Relaxed structures: Fm-3m LaBi(100) on Im-3m K(100)

5 cells of LaBi(100) on 4 of K(100), with [031] along [001]; the film is strained by +1.2% and +1.2% in the plane and −0.1% along its normal. The learned potential PET-MAD placed the film on the substrate, for up to three pairs of terminations. DFT then relaxed up to 6 Å on each side of the interface, with the rest of the substrate held and the rest of the film rigid, and the same atoms of each slab alone.

The interface (20 Bi, 20 K and 20 La atoms), relaxed in r2SCAN+rVV10:
60
Lattice="10.608 0 0 0 10.608 0 0 0 38.4" pbc="T T F"
K 0.001 5.303 7.355
K 5.305 5.303 7.355
K 0.001 10.607 7.355
K 5.305 10.607 7.355
K 2.653 2.647 10.004
K 7.957 2.647 10.004
K 2.653 7.951 10.004
K 7.957 7.951 10.004
K 0 0 12.652
K 5.304 0 12.652
K 0 5.304 12.652
K 5.304 5.304 12.652
K 2.631 2.551 15.124
K 7.962 2.767 15.17
K 7.835 7.88 15.434
K 2.739 8 15.391
K 0.003 0.028 17.749
K 0.021 5.31 17.82
K 5.722 0.27 17.948
K 4.751 4.985 17.95
Bi 2.981 6.835 20.849
Bi 5.113 2.622 20.902
Bi 7.229 9.015 20.888
Bi 9.35 4.748 21.035
Bi 0.866 0.503 21.064
La 8.291 1.588 21.269
La 1.94 3.659 21.274
La 6.207 5.843 21.331
La 10.407 7.931 21.282
La 4.008 10.012 21.311
La 0.86 0.5 24.439
Bi 8.285 1.566 24.444
La 5.109 2.622 24.406
Bi 1.933 3.684 24.446
La 9.358 4.746 24.433
La 2.984 6.86 24.401
Bi 10.412 7.928 24.45
La 7.23 8.998 24.406
Bi 6.17 5.811 24.473
Bi 4.046 10.045 24.462
Bi 0.863 0.501 27.689
Bi 5.106 2.623 27.689
Bi 9.349 4.744 27.689
Bi 2.984 6.866 27.689
Bi 7.228 8.988 27.689
La 8.292 1.565 27.758
La 1.927 3.687 27.758
La 6.17 5.809 27.758
La 10.413 7.93 27.758
La 4.048 10.052 27.758
La 0.862 0.506 30.888
La 5.105 2.628 30.888
La 9.348 4.749 30.888
La 2.984 6.871 30.888
La 7.227 8.993 30.888
Bi 8.291 1.565 31.037
Bi 1.927 3.686 31.037
Bi 6.17 5.808 31.037
Bi 10.413 7.929 31.037
Bi 4.048 10.051 31.037

The strained slab of Fm-3m LaBi(100) alone (20 Bi and 20 La atoms), relaxed in r2SCAN+rVV10:
40
Lattice="10.608 0 0 0 10.608 0 0 0 23.04" pbc="T T F"
Bi 0.859 0.502 6.524
Bi 5.102 2.624 6.524
Bi 9.346 4.745 6.524
Bi 2.981 6.867 6.524
Bi 7.224 8.988 6.524
La 8.285 1.563 6.685
La 1.92 3.684 6.685
La 6.163 5.806 6.685
La 10.407 7.928 6.685
La 4.042 10.049 6.685
La 0.863 0.501 9.849
La 5.106 2.623 9.849
La 9.349 4.744 9.849
La 2.984 6.866 9.849
La 7.227 8.988 9.849
Bi 8.288 1.562 9.913
Bi 1.923 3.684 9.913
Bi 6.166 5.805 9.913
Bi 10.41 7.927 9.913
Bi 4.045 10.048 9.913
Bi 0.866 0.498 13.151
La 8.295 1.562 13.22
Bi 5.109 2.619 13.151
La 1.93 3.684 13.22
Bi 9.352 4.741 13.151
La 6.173 5.805 13.22
Bi 2.988 6.863 13.151
La 10.417 7.927 13.22
Bi 7.231 8.984 13.151
La 4.052 10.048 13.22
La 0.865 0.503 16.35
La 5.109 2.624 16.35
La 9.352 4.746 16.35
La 2.987 6.868 16.35
La 7.23 8.989 16.35
Bi 8.295 1.561 16.499
Bi 1.93 3.683 16.499
Bi 6.173 5.804 16.499
Bi 10.416 7.926 16.499
Bi 4.052 10.048 16.499
